Relaxed point defects in BaZn2As2 (P-3m1)

Each is one defect in a periodic cell, named by the atoms that it adds and removes. Nearby atoms may have rearranged, and its site needn't be the most stable one. Unless it was free, the lattice is the bulk crystal's, which may come from another functional.

One As vacancy (As19Ba10Zn20, charge +3), loosely relaxed in r2SCAN+rVV10:
49
Lattice="-6.3832 -3.6853 -7.5589 -10.6386 3.6853 0 4.2554 7.3706 -7.5589" pbc="T T T"
As -4.262 2.424 -12.999
As -10.645 6.114 -13.001
As -6.396 6.188 -13
Zn -12.784 4.902 -12.256
Zn -8.509 4.878 -12.309
Zn -4.773 4.624 -12.135
Zn -10.108 8.305 -12.141
Zn -12.767 2.414 -10.41
Zn -8.494 2.437 -10.431
Zn -4.23 2.377 -10.393
Zn -10.655 6.064 -10.395
Zn -6.424 6.189 -10.385
Zn -2.131 6.13 -10.247
As -8.503 4.901 -9.753
As -4.219 4.918 -9.797
As -0.035 4.919 -9.799
As -10.617 1.207 -9.723
As -6.37 1.219 -9.704
As -12.771 4.87 -9.697
As -6.406 8.616 -9.672
Ba -12.761 -0.019 -7.614
Ba -4.211 0.006 -7.615
Ba -8.534 0.053 -7.618
Ba -10.608 3.693 -7.606
Ba -6.382 3.714 -7.603
Ba -2.096 3.67 -7.555
Ba -8.553 7.352 -7.578
Ba -4.269 7.371 -7.551
Ba 0.007 7.373 -7.569
Ba -6.392 11.034 -7.586
As -12.714 2.479 -5.431
As -8.542 2.513 -5.431
As -4.224 2.481 -5.441
As -0.018 2.461 -5.408
As -2.121 6.142 -5.448
As -6.393 6.162 -5.413
Zn -2.11 1.245 -4.674
Zn -10.613 1.252 -4.672
Zn -0.034 4.897 -4.729
Zn -8.535 4.987 -4.718
Zn -4.251 4.961 -4.739
Zn -6.39 1.862 -4.562
Zn -12.742 2.508 -2.819
Zn -8.573 2.468 -2.812
Zn -4.182 2.455 -2.829
Zn 0.022 2.462 -2.84
As -6.389 1.178 -2.233
As -2.107 1.239 -2.116
As -8.517 4.899 -2.137

One As vacancy (As19Ba10Zn20, charge -3), loosely relaxed in r2SCAN+rVV10:
49
Lattice="-6.3832 -3.6853 -7.5589 -10.6386 3.6853 0 4.2554 7.3706 -7.5589" pbc="T T T"
Ba -2.135 3.713 -15.03
As -4.235 2.334 -12.917
As -10.692 6.015 -12.914
As -6.498 6.234 -12.926
Zn -4.139 4.995 -12.588
Zn -0.132 4.979 -12.506
Zn -12.778 4.795 -12.256
Zn -8.55 4.932 -12.277
Zn -2.204 6.21 -11.247
Zn -4.28 2.492 -10.396
Zn -6.347 6.091 -10.399
Zn -10.665 6.196 -10.389
Zn -12.766 2.446 -10.343
Zn -8.517 2.432 -10.337
As -4.189 4.939 -9.816
As -0.103 4.979 -9.81
As -6.395 1.202 -9.663
As -8.523 4.904 -9.677
As -6.373 8.604 -9.665
As -10.649 1.213 -9.632
As -12.799 4.904 -9.647
Ba -6.325 3.674 -7.584
Ba -2.125 3.717 -7.579
Ba -4.208 7.344 -7.578
Ba -8.529 7.384 -7.582
Ba -12.892 0.05 -7.473
Ba -10.616 3.676 -7.512
Ba 0.06 7.391 -7.519
Ba -4.285 -0.052 -7.427
Ba -8.464 -0.034 -7.416
As -12.696 2.523 -5.365
As -4.191 2.493 -5.374
As 0.019 2.467 -5.414
As -6.34 6.068 -5.387
As -2.076 6.141 -5.352
As -8.463 2.485 -5.344
Zn -6.343 1.201 -4.699
Zn -10.626 1.301 -4.695
Zn -2.08 1.268 -4.723
Zn -8.508 4.92 -4.721
Zn -4.19 4.908 -4.677
Zn 0.031 4.867 -4.729
Zn -12.81 2.401 -2.829
Zn -8.465 2.454 -2.772
Zn -4.284 2.456 -2.764
Zn -0.031 2.459 -2.818
As -8.547 4.937 -2.153
As -6.354 1.207 -2.084
As -2.137 1.222 -2.145

One As vacancy (As19Ba10Zn20, charge +1), loosely relaxed in r2SCAN+rVV10:
49
Lattice="-6.3832 -3.6853 -7.5589 -10.6386 3.6853 0 4.2554 7.3706 -7.5589" pbc="T T T"
As -4.232 2.501 -12.971
As -10.656 6.163 -12.968
As -6.34 6.155 -12.966
Zn -12.779 4.925 -12.266
Zn -8.5 4.919 -12.262
Zn -4.273 4.916 -12.226
Zn -10.537 8.543 -12.203
Zn -2.124 6.14 -10.915
Zn -12.759 2.446 -10.388
Zn -8.508 2.45 -10.385
Zn -4.247 2.462 -10.389
Zn -10.635 6.144 -10.387
Zn -6.368 6.135 -10.381
As -10.629 1.206 -9.69
As -6.375 1.225 -9.692
As -12.77 4.901 -9.685
As -8.508 4.916 -9.708
As -4.194 4.934 -9.738
As -0.063 4.937 -9.74
As -6.385 8.605 -9.68
Ba -6.396 -3.646 -7.557
Ba -12.75 -0.037 -7.555
Ba -8.493 -0.021 -7.555
Ba -4.262 0.007 -7.558
Ba -10.65 3.695 -7.558
Ba -6.359 3.694 -7.567
Ba -2.14 3.684 -7.552
Ba -8.533 7.386 -7.558
Ba -4.246 7.366 -7.564
Ba -0.028 7.38 -7.563
As -8.516 2.437 -5.407
As -4.265 2.431 -5.408
As -12.778 2.472 -5.397
As 0.006 2.474 -5.396
As -2.137 6.145 -5.388
As -6.391 6.154 -5.402
Zn -10.638 1.227 -4.696
Zn -2.13 1.242 -4.702
Zn -6.394 1.295 -4.655
Zn -8.517 4.922 -4.723
Zn -4.278 4.909 -4.717
Zn 0 4.946 -4.71
Zn -12.773 2.438 -2.821
Zn -8.5 2.449 -2.828
Zn -4.263 2.445 -2.826
Zn 0.006 2.452 -2.838
As -6.387 1.161 -2.184
As -2.131 1.221 -2.132
As -8.507 4.899 -2.14

One Ba vacancy (As20Ba9Zn20, charge -2), relaxed in r2SCAN+rVV10:
49
Lattice="-6.3832 -3.6853 -7.5589 -10.6386 3.6853 0 4.2554 7.3706 -7.5589" pbc="T T T"
As -6.395 6.148 -12.996
As -4.222 2.491 -12.941
As -10.677 6.174 -12.944
Zn -4.252 4.917 -12.287
Zn -0.023 4.909 -12.291
Zn -12.767 4.951 -12.277
Zn -8.549 4.962 -12.28
Zn -12.805 2.408 -10.39
Zn -8.512 2.445 -10.387
Zn -4.259 2.446 -10.391
Zn -10.644 6.122 -10.39
Zn -2.122 6.137 -10.406
Zn -6.387 6.186 -10.396
As -10.641 1.188 -9.709
As -6.397 1.199 -9.696
As -12.785 4.875 -9.671
As -8.505 4.913 -9.684
As -4.272 4.927 -9.681
As 0.011 4.903 -9.689
As -6.377 8.638 -9.734
Ba -8.475 -0.104 -7.572
Ba -4.319 -0.105 -7.571
Ba -12.866 -0.005 -7.566
Ba -10.633 3.667 -7.563
Ba -6.38 3.686 -7.563
Ba -2.138 3.696 -7.568
Ba 0.105 7.37 -7.56
Ba -8.44 7.465 -7.561
Ba -4.289 7.464 -7.559
As -8.494 2.438 -5.455
As 0.017 2.486 -5.46
As -6.387 -1.276 -5.4
As -12.78 2.464 -5.438
As -4.26 2.451 -5.448
As -6.368 6.162 -5.428
As -2.123 6.174 -5.417
Zn -10.645 1.231 -4.728
Zn -6.379 1.176 -4.74
Zn -2.124 1.242 -4.736
Zn -8.508 4.918 -4.737
Zn -4.253 4.919 -4.736
Zn 0.039 4.951 -4.732
Zn -8.516 2.447 -2.854
Zn -4.215 2.401 -2.856
Zn -0.003 2.412 -2.854
Zn -12.744 2.455 -2.835
As -2.091 1.188 -2.182
As -8.549 4.872 -2.188
As -6.371 1.218 -2.138

One Zn vacancy (As20Ba10Zn19, charge -2), loosely relaxed in r2SCAN+rVV10:
49
Lattice="-6.3832 -3.6853 -7.5589 -10.6386 3.6853 0 4.2554 7.3706 -7.5589" pbc="T T T"
As -4.25 2.489 -12.974
As -6.378 6.133 -12.967
As -10.639 6.157 -12.973
Zn -12.765 4.933 -12.301
Zn -8.519 4.931 -12.292
Zn -4.141 5.001 -12.191
Zn -0.125 4.99 -12.195
Zn -8.506 2.448 -10.388
Zn -12.766 2.47 -10.406
Zn -4.31 2.472 -10.374
Zn -6.374 6.056 -10.376
Zn -10.597 6.161 -10.379
As -10.639 1.247 -9.714
As -6.415 1.186 -9.711
As -12.777 4.913 -9.727
As -8.527 4.877 -9.7
As -4.294 4.87 -9.699
As 0.045 4.877 -9.704
As -6.337 8.571 -9.726
Ba -6.372 3.667 -7.556
Ba -2.128 3.708 -7.636
Ba -4.202 7.349 -7.63
Ba -8.486 7.362 -7.573
Ba -0.021 7.368 -7.623
Ba -6.382 11.049 -7.56
Ba -12.764 0.007 -7.547
Ba -8.54 -0.025 -7.548
Ba -4.246 0.027 -7.546
Ba -10.664 3.697 -7.544
As -6.385 -1.218 -5.53
As -12.786 2.467 -5.406
As -8.504 2.451 -5.402
As -4.257 2.46 -5.413
As 0.005 2.474 -5.428
As -6.358 6.143 -5.427
As -2.109 6.148 -5.412
Zn -10.652 1.231 -4.735
Zn -2.14 1.235 -4.739
Zn -8.509 4.912 -4.738
Zn -4.235 4.903 -4.741
Zn 0.028 4.93 -4.735
Zn -6.387 1.104 -4.63
Zn -12.753 2.365 -2.81
Zn -0.027 2.438 -2.832
Zn -8.445 2.476 -2.801
Zn -4.304 2.473 -2.818
As -2.137 1.202 -2.172
As -8.524 4.944 -2.161
As -6.373 1.271 -2.137

One interstitial As atom (As21Ba10Zn20, charge +1), loosely relaxed in r2SCAN+rVV10:
51
Lattice="-6.3832 -3.6853 -7.5589 -10.6386 3.6853 0 4.2554 7.3706 -7.5589" pbc="T T T"
Ba -2.054 3.743 -14.989
As -4.246 2.462 -12.992
As -10.45 5.95 -12.984
As -6.463 6.161 -13.03
Zn -8.408 4.742 -12.304
Zn -12.728 4.888 -12.28
Zn -4.499 4.935 -12.31
Zn -9.986 8.243 -12.289
As -1.626 4.573 -11.334
Zn -12.813 2.441 -10.389
Zn -8.501 2.377 -10.427
Zn -4.336 2.458 -10.437
Zn -10.557 5.921 -10.403
Zn -6.579 6.211 -10.424
Zn -2.8 6.51 -10.41
As 0.265 4.812 -9.776
As -10.66 1.217 -9.733
As -6.396 1.197 -9.702
As -8.513 4.811 -9.704
As -12.812 4.906 -9.73
As -4.556 4.956 -9.715
As -6.382 8.635 -9.673
Ba -2.129 3.753 -7.725
Ba -12.769 0.037 -7.628
Ba -8.554 0.021 -7.599
Ba -10.615 3.682 -7.601
Ba -0.005 7.345 -7.609
Ba -4.269 -0.024 -7.536
Ba -6.421 3.635 -7.519
Ba -8.467 7.33 -7.522
Ba -4.297 7.335 -7.52
As -12.654 2.492 -5.464
As 0.005 2.456 -5.46
As -2.074 6.045 -5.451
As -6.592 -1.033 -5.362
As -8.52 2.489 -5.405
As -4.201 2.474 -5.439
As -6.37 6.115 -5.384
Zn -10.577 1.222 -4.701
Zn -2.095 1.284 -4.714
Zn -6.376 1.431 -4.669
Zn -8.539 4.922 -4.722
Zn -4.213 4.902 -4.736
Zn 0.023 4.865 -4.738
Zn -4.212 2.464 -2.87
Zn -0.002 2.458 -2.865
Zn -12.602 2.554 -2.892
Zn -8.553 2.509 -2.822
As -2.115 1.24 -2.129
As -6.425 1.306 -2.115
As -8.552 4.931 -2.142

One interstitial As atom (As21Ba10Zn20, charge +3), loosely relaxed in r2SCAN+rVV10:
51
Lattice="-6.3832 -3.6853 -7.5589 -10.6386 3.6853 0 4.2554 7.3706 -7.5589" pbc="T T T"
As -6.506 6.206 -13.038
As -4.198 2.509 -12.942
As -10.672 6.191 -12.933
Zn -12.77 4.648 -12.336
Zn -4.508 5.036 -12.32
Zn -8.468 4.848 -12.211
As -2.072 3.672 -11.619
Zn -12.766 2.369 -10.471
Zn -8.534 2.42 -10.424
Zn -4.401 2.372 -10.358
Zn -6.405 6.186 -10.44
Zn -10.463 6.044 -10.338
Zn -2.163 6.3 -10.349
As -12.75 4.904 -9.812
As -4.285 4.9 -9.786
As 0.002 4.903 -9.802
As -10.641 1.228 -9.726
As -6.449 1.161 -9.709
As -8.423 4.867 -9.687
As -6.381 8.595 -9.739
Ba -8.544 -0.051 -7.582
Ba -4.23 -0.01 -7.599
Ba -12.792 0.059 -7.621
Ba -6.35 3.63 -7.574
Ba -10.601 3.714 -7.606
Ba -2.123 3.664 -7.605
Ba -8.491 7.356 -7.59
Ba -4.264 7.368 -7.593
Ba -0.002 7.397 -7.593
As -8.494 2.434 -5.452
As -12.656 2.542 -5.486
As 0.034 2.484 -5.465
As -6.363 6.036 -5.497
As -6.398 -1.297 -5.367
As -4.22 2.438 -5.438
As -2.122 6.144 -5.447
Zn -4.012 -2.296 -4.772
Zn -8.523 4.894 -4.755
Zn -10.608 1.265 -4.738
Zn -6.359 1.343 -4.666
Zn -2.094 1.288 -4.734
Zn -4.221 4.873 -4.733
Zn -0.057 4.869 -4.683
Zn -0.014 2.417 -2.893
Zn -12.707 2.5 -2.902
Zn -8.532 2.478 -2.875
Zn -4.236 2.464 -2.862
As -2.145 1.218 -2.181
As -8.526 4.924 -2.205
As -6.395 1.293 -2.131
Ba -10.633 3.702 -0.119

One interstitial As atom (As21Ba10Zn20, charge -1), loosely relaxed in r2SCAN+rVV10:
51
Lattice="-6.3832 -3.6853 -7.5589 -10.6386 3.6853 0 4.2554 7.3706 -7.5589" pbc="T T T"
Ba -2.162 3.662 -15.071
As -6.399 6.307 -13.014
As -10.578 6.159 -12.938
Zn -8.454 4.93 -12.353
Zn -12.654 4.701 -12.309
Zn -0.049 4.966 -12.257
As -3.244 3.542 -12.086
Zn -4.3 5.643 -12.081
Zn -8.482 2.374 -10.48
Zn -12.745 2.377 -10.403
Zn -10.668 6.11 -10.42
Zn -6.427 6.158 -10.378
Zn -2.123 6.215 -10.339
Zn -4.229 2.537 -10.155
As -6.323 1.217 -9.826
As -8.513 4.791 -9.835
As -10.601 1.186 -9.744
As -12.751 4.83 -9.729
As -0.011 4.918 -9.723
As -6.382 8.614 -9.744
As -4.333 5.073 -9.503
Ba -8.51 7.102 -7.793
Ba -12.755 0.029 -7.564
Ba -8.455 0.019 -7.619
Ba -4.23 0.005 -7.593
Ba -10.631 3.629 -7.587
Ba -6.346 3.654 -7.575
Ba -2.086 3.689 -7.583
Ba 0.127 7.38 -7.515
Ba -4.214 7.473 -7.516
As 2.153 5.534 -5.827
As -2.033 6.164 -5.469
As -6.303 -0.95 -5.368
As 0.007 2.354 -5.445
As -12.795 2.474 -5.415
As -8.473 2.488 -5.412
As -4.147 2.512 -5.449
As -6.288 6.011 -5.411
Zn -2.112 1.202 -4.754
Zn 0.017 4.786 -4.814
Zn -4.141 4.907 -4.785
Zn -10.659 1.333 -4.729
Zn -6.273 1.424 -4.713
Zn -8.48 4.895 -4.732
Zn -4.199 2.44 -2.868
Zn 0.045 2.419 -2.88
Zn -8.486 2.44 -2.84
Zn -12.752 2.461 -2.834
As -2.093 1.229 -2.169
As -6.33 1.264 -2.125
As -8.508 4.878 -2.149

One interstitial As atom (As21Ba10Zn20, charge +2, atomic moments summing to 0.5 μB), loosely relaxed in r2SCAN+rVV10:
51
Lattice="-6.3832 -3.6853 -7.5589 -10.6386 3.6853 0 4.2554 7.3706 -7.5589" pbc="T T T"
Ba -2.101 3.709 -15.07
As -4.27 2.455 -12.994
As -10.518 6.043 -12.982
As -6.45 6.175 -13.035
Zn -8.433 4.815 -12.303
Zn -12.778 4.871 -12.281
Zn -4.507 4.9 -12.34
Zn -10.018 8.355 -12.292
As -1.736 4.395 -11.316
Zn -12.794 2.409 -10.403
Zn -8.486 2.387 -10.424
Zn -4.312 2.391 -10.427
Zn -10.526 5.886 -10.389
Zn -6.511 6.211 -10.448
Zn -2.731 6.549 -10.417
As 0.146 4.809 -9.789
As -10.638 1.224 -9.725
As -6.39 1.19 -9.697
As -8.459 4.819 -9.705
As -12.776 4.883 -9.725
As -4.457 4.936 -9.73
As -6.411 8.621 -9.686
Ba -8.535 0.011 -7.594
Ba -4.25 -0.023 -7.557
Ba -12.765 0.068 -7.62
Ba -10.592 3.688 -7.596
Ba -2.131 3.702 -7.631
Ba -0.02 7.351 -7.606
Ba -6.398 3.651 -7.525
Ba -8.479 7.322 -7.532
Ba -4.302 7.346 -7.521
As -12.628 2.521 -5.461
As 0.007 2.467 -5.451
As -2.106 6.104 -5.45
As -8.498 2.47 -5.406
As -4.207 2.466 -5.425
As -6.376 6.118 -5.4
As -6.506 -1.125 -5.338
Zn -10.567 1.229 -4.704
Zn -2.089 1.299 -4.709
Zn -6.36 1.429 -4.655
Zn -8.531 4.919 -4.719
Zn -4.22 4.911 -4.736
Zn -0.016 4.894 -4.733
Zn -4.211 2.482 -2.86
Zn 0.001 2.454 -2.869
Zn -12.637 2.565 -2.897
Zn -8.582 2.526 -2.821
As -2.131 1.239 -2.131
As -6.434 1.341 -2.102
As -8.552 4.933 -2.143

One interstitial Ba atom (As20Ba11Zn20, charge +2), loosely relaxed in r2SCAN+rVV10:
51
Lattice="-6.3832 -3.6853 -7.5589 -10.6386 3.6853 0 4.2554 7.3706 -7.5589" pbc="T T T"
As -10.533 6.069 -12.967
As -6.515 6.237 -13.003
As -4.38 2.396 -12.942
Zn -12.762 4.559 -12.338
Zn -8.454 4.817 -12.296
Zn -4.547 5.119 -12.304
Ba -2.123 3.684 -11.351
Zn -4.542 2.219 -10.369
Zn -12.777 2.313 -10.425
Zn -8.536 2.396 -10.437
Zn -10.331 5.952 -10.379
Zn -6.43 6.229 -10.391
Zn -2.12 6.494 -10.344
As -6.517 1.105 -9.679
As -10.636 1.211 -9.722
As -12.765 4.758 -9.742
As -8.369 4.816 -9.685
As -4.351 4.975 -9.719
As 0.124 4.972 -9.745
As -6.373 8.624 -9.685
Ba -4.259 -0.006 -7.563
Ba -12.805 0.088 -7.575
Ba -10.555 3.683 -7.597
Ba -8.493 7.339 -7.56
Ba -4.244 7.371 -7.563
Ba -0.019 7.391 -7.564
Ba -8.566 0.008 -7.53
Ba -6.35 3.582 -7.548
Ba -2.1 3.669 -7.531
As -6.378 5.972 -5.466
As -6.371 -1.068 -5.385
As 0.016 2.441 -5.446
As -8.504 2.471 -5.403
As -4.2 2.458 -5.415
As -12.623 2.575 -5.446
As -2.131 6.111 -5.44
Zn -3.964 -2.213 -4.756
Zn -10.604 1.285 -4.689
Zn -2.093 1.286 -4.707
Zn -6.361 1.375 -4.699
Zn -0.095 4.831 -4.734
Zn -8.548 4.889 -4.728
Zn -4.221 4.875 -4.728
Zn -0.021 2.396 -2.866
Zn -12.668 2.535 -2.83
Zn -8.54 2.493 -2.839
Zn -4.207 2.48 -2.843
As -8.554 4.909 -2.154
As -2.13 1.242 -2.127
As -6.379 1.396 -2.101
Ba -0.003 0.018 -0.037

One interstitial Zn atom (As20Ba10Zn21, charge +2), relaxed in r2SCAN+rVV10:
51
Lattice="-6.3832 -3.6853 -7.5589 -10.6386 3.6853 0 4.2554 7.3706 -7.5589" pbc="T T T"
As -4.215 2.493 -12.974
As -10.679 6.188 -12.972
As -6.44 6.182 -13.024
Zn -12.767 4.79 -12.341
Zn -8.516 4.906 -12.27
Zn -4.4 4.989 -12.344
Zn 0.145 5.014 -12.343
Zn -2.118 3.743 -11.521
Zn -6.391 6.141 -10.451
Zn -12.759 2.4 -10.447
Zn -8.524 2.434 -10.433
Zn -4.327 2.357 -10.372
Zn -10.552 6.069 -10.366
Zn -2.119 6.247 -10.351
As -12.758 4.903 -9.754
As -4.212 4.869 -9.765
As -0.023 4.882 -9.762
As -10.638 1.217 -9.738
As -6.417 1.186 -9.72
As -8.468 4.882 -9.715
As -6.378 8.566 -9.74
Ba -12.778 0.029 -7.605
Ba -8.518 -0.011 -7.591
Ba -4.251 -0.013 -7.594
Ba -10.608 3.684 -7.589
Ba -6.366 3.662 -7.578
Ba -2.115 3.68 -7.55
Ba -8.502 7.369 -7.586
Ba -4.254 7.37 -7.586
Ba 0.002 7.368 -7.587
As -12.707 2.507 -5.466
As -6.365 6.112 -5.468
As -6.379 -1.262 -5.409
As -8.487 2.455 -5.446
As -4.245 2.453 -5.438
As 0.021 2.479 -5.446
As -2.118 6.167 -5.445
Zn -8.511 4.923 -4.756
Zn -10.611 1.26 -4.746
Zn -6.369 1.273 -4.709
Zn -2.115 1.271 -4.749
Zn -4.226 4.909 -4.746
Zn -0.027 4.908 -4.72
Zn -4.251 2.45 -2.872
Zn -0.006 2.419 -2.876
Zn -12.729 2.45 -2.895
Zn -8.522 2.451 -2.881
As -2.145 1.202 -2.185
As -8.513 4.906 -2.196
As -6.389 1.252 -2.146
Ba -10.633 3.687 -0.111

One interstitial Zn atom (As20Ba10Zn21, charge +1, atomic moments summing to 0.5 μB), relaxed in r2SCAN+rVV10:
51
Lattice="-6.3832 -3.6853 -7.5589 -10.6386 3.6853 0 4.2554 7.3706 -7.5589" pbc="T T T"
As -4.234 2.468 -12.991
As -10.623 6.154 -12.977
As -6.41 6.186 -13.015
Zn -12.751 4.8 -12.364
Zn -4.362 4.968 -12.359
Zn -8.479 4.896 -12.298
Zn 0.119 4.983 -12.344
Zn -2.12 3.705 -11.441
Zn -12.77 2.385 -10.435
Zn -8.527 2.433 -10.435
Zn -4.324 2.38 -10.386
Zn -10.551 6.076 -10.375
Zn -6.394 6.145 -10.438
Zn -2.135 6.248 -10.367
As -12.764 4.892 -9.771
As -4.255 4.895 -9.764
As -0.017 4.895 -9.751
As -10.639 1.211 -9.73
As -6.413 1.193 -9.732
As -8.476 4.877 -9.728
As -6.387 8.581 -9.734
Ba -12.775 0.024 -7.598
Ba -8.504 0.003 -7.589
Ba -4.255 -0.007 -7.591
Ba -10.621 3.686 -7.591
Ba -6.375 3.657 -7.587
Ba -2.113 3.684 -7.575
Ba -8.505 7.359 -7.589
Ba -4.249 7.371 -7.589
Ba -0.006 7.372 -7.593
As -6.361 6.096 -5.456
As -6.371 -1.235 -5.406
As -12.717 2.501 -5.445
As -8.491 2.47 -5.449
As -4.233 2.463 -5.448
As 0.02 2.472 -5.448
As -2.116 6.153 -5.448
Zn -8.515 4.917 -4.753
Zn -10.609 1.266 -4.739
Zn -6.364 1.283 -4.739
Zn -2.115 1.27 -4.749
Zn -4.222 4.903 -4.745
Zn -0.022 4.909 -4.738
Zn -0.01 2.43 -2.877
Zn -12.748 2.464 -2.867
Zn -8.523 2.455 -2.878
Zn -4.254 2.457 -2.873
As -2.145 1.219 -2.18
As -6.394 1.266 -2.163
As -8.531 4.901 -2.182
Ba -10.638 3.687 -0.058

As in place of one Ba atom (As21Ba9Zn20, charge +1), relaxed in r2SCAN+rVV10:
50
Lattice="-6.3832 -3.6853 -7.5589 -10.6386 3.6853 0 4.2554 7.3706 -7.5589" pbc="T T T"
As -4.231 2.502 -12.957
As -10.713 6.179 -12.946
As -6.403 6.187 -12.898
Zn -4.21 4.901 -12.294
Zn -0.05 4.893 -12.288
Zn -12.799 4.994 -12.26
Zn -8.616 4.96 -12.263
Zn -6.389 5.704 -10.501
Zn -4.283 2.45 -10.403
Zn -8.501 2.458 -10.389
Zn -12.563 2.602 -10.422
Zn -10.649 6.141 -10.4
Zn -2.144 6.115 -10.44
As -6.407 1.242 -9.66
As -0.048 4.901 -9.653
As -6.398 8.781 -9.685
As -10.651 1.224 -9.627
As -12.803 4.923 -9.633
As -8.539 4.901 -9.628
As -4.249 4.909 -9.635
Ba -8.486 -0.083 -7.536
Ba -4.326 -0.076 -7.535
Ba -12.877 -0.011 -7.5
Ba -10.646 3.692 -7.522
Ba -6.377 3.67 -7.503
Ba -2.147 3.707 -7.515
Ba -4.327 7.436 -7.497
Ba 0.058 7.383 -7.517
Ba -8.475 7.463 -7.527
As -6.388 -1.289 -5.423
As -8.502 2.432 -5.444
As -12.791 2.454 -5.439
As 0.012 2.493 -5.446
As -2.128 6.188 -5.387
As -4.234 2.428 -5.336
As -6.412 6.15 -5.321
Zn -6.409 1.123 -4.734
Zn -2.076 1.204 -4.713
Zn -10.658 1.283 -4.694
Zn -8.555 4.889 -4.72
Zn -4.225 4.95 -4.726
Zn 0.041 4.982 -4.728
Zn -12.911 2.363 -2.939
Zn -8.419 2.385 -2.944
Zn -4.641 2.648 -2.934
Zn 0.01 2.596 -2.949
As -1.981 1.131 -2.153
As -8.631 4.835 -2.17
As -6.415 1.185 -2.084
As -10.642 3.71 -1.058

As in place of one Ba atom (As21Ba9Zn20, charge -1), relaxed in r2SCAN+rVV10:
50
Lattice="-6.3832 -3.6853 -7.5589 -10.6386 3.6853 0 4.2554 7.3706 -7.5589" pbc="T T T"
As -10.679 6.175 -12.944
As -6.388 6.156 -12.936
As -4.237 2.476 -12.811
Zn -4.239 4.909 -12.253
Zn -0.093 4.881 -12.315
Zn -8.565 4.964 -12.25
Zn -12.762 4.951 -12.246
Zn -12.791 2.441 -10.385
Zn -8.487 2.461 -10.384
Zn -6.441 6.037 -10.408
Zn -10.684 6.098 -10.391
Zn -2.173 6.154 -10.417
Zn -4.271 2.484 -10.316
As -6.253 8.68 -9.803
As -10.617 1.209 -9.685
As -0.109 4.863 -9.694
As -6.384 1.255 -9.642
As -12.789 4.888 -9.634
As -8.539 4.921 -9.643
As -4.29 4.984 -9.63
As 3.347 6.855 -8.442
Ba 0.162 7.34 -7.559
Ba -8.462 7.532 -7.562
Ba -8.464 -0.051 -7.532
Ba -4.332 -0.086 -7.549
Ba -12.855 -0.006 -7.544
Ba -10.617 3.69 -7.547
Ba -6.373 3.7 -7.527
Ba -2.153 3.71 -7.535
Ba -4.259 7.48 -7.523
As 0.029 2.499 -5.453
As -6.407 -1.265 -5.405
As -12.79 2.457 -5.41
As -8.486 2.468 -5.441
As -4.245 2.453 -5.384
As -6.354 6.19 -5.427
As -2.1 6.19 -5.401
Zn -2.088 1.227 -4.802
Zn -10.639 1.272 -4.776
Zn -6.384 1.171 -4.717
Zn 0.02 4.95 -4.687
Zn -8.477 4.958 -4.734
Zn -4.234 4.964 -4.722
Zn -12.963 2.343 -2.911
Zn -8.384 2.51 -2.874
Zn -4.333 2.476 -2.862
Zn 0.125 2.534 -2.875
As -1.974 1.307 -2.257
As -8.494 4.904 -2.184
As -6.334 1.216 -2.103

As in place of one Ba atom (As21Ba9Zn20, charge -3), loosely relaxed in r2SCAN+rVV10:
50
Lattice="-6.3832 -3.6853 -7.5589 -10.6386 3.6853 0 4.2554 7.3706 -7.5589" pbc="T T T"
As -6.382 6.104 -13.027
As -10.658 6.151 -12.93
As -4.233 2.461 -12.797
Zn -4.227 4.898 -12.343
Zn 0.005 4.895 -12.269
Zn -12.752 4.942 -12.236
Zn -8.523 4.939 -12.249
Zn -12.831 2.445 -10.363
Zn -10.636 6.116 -10.37
Zn -6.323 6.086 -10.437
Zn -2.137 6.143 -10.384
Zn -8.512 2.446 -10.342
Zn -4.23 2.441 -10.295
As -6.299 8.48 -9.81
As -10.692 1.238 -9.675
As -8.492 4.924 -9.655
As -4.24 4.901 -9.655
As -0.012 4.89 -9.695
As -6.381 1.23 -9.633
As -12.764 4.878 -9.615
Ba -8.439 -0.24 -7.593
Ba -10.581 3.655 -7.551
Ba -6.376 3.686 -7.551
Ba -2.107 3.704 -7.555
Ba -0.03 7.349 -7.597
Ba -8.397 7.636 -7.573
Ba -4.311 -0.13 -7.529
Ba -12.898 0.003 -7.55
Ba -4.244 7.441 -7.546
As -8.457 2.411 -5.476
As 0.093 2.483 -5.519
As -12.721 2.41 -5.376
As -4.229 2.45 -5.428
As -6.351 6.17 -5.424
As -6.35 -1.255 -5.335
As -2.105 6.137 -5.343
Zn -2.052 1.184 -4.923
Zn -10.58 1.163 -4.772
Zn -8.462 4.899 -4.751
Zn -6.357 1.183 -4.729
Zn -4.25 4.923 -4.705
Zn 0.058 4.915 -4.686
Zn -8.57 2.466 -2.858
Zn 0.051 2.543 -2.916
Zn -4.421 2.527 -2.831
Zn -12.674 2.431 -2.639
As -2.181 1.477 -2.502
As -8.574 4.9 -2.208
As -6.449 1.259 -2.145
As -1.284 0.218 -0.584
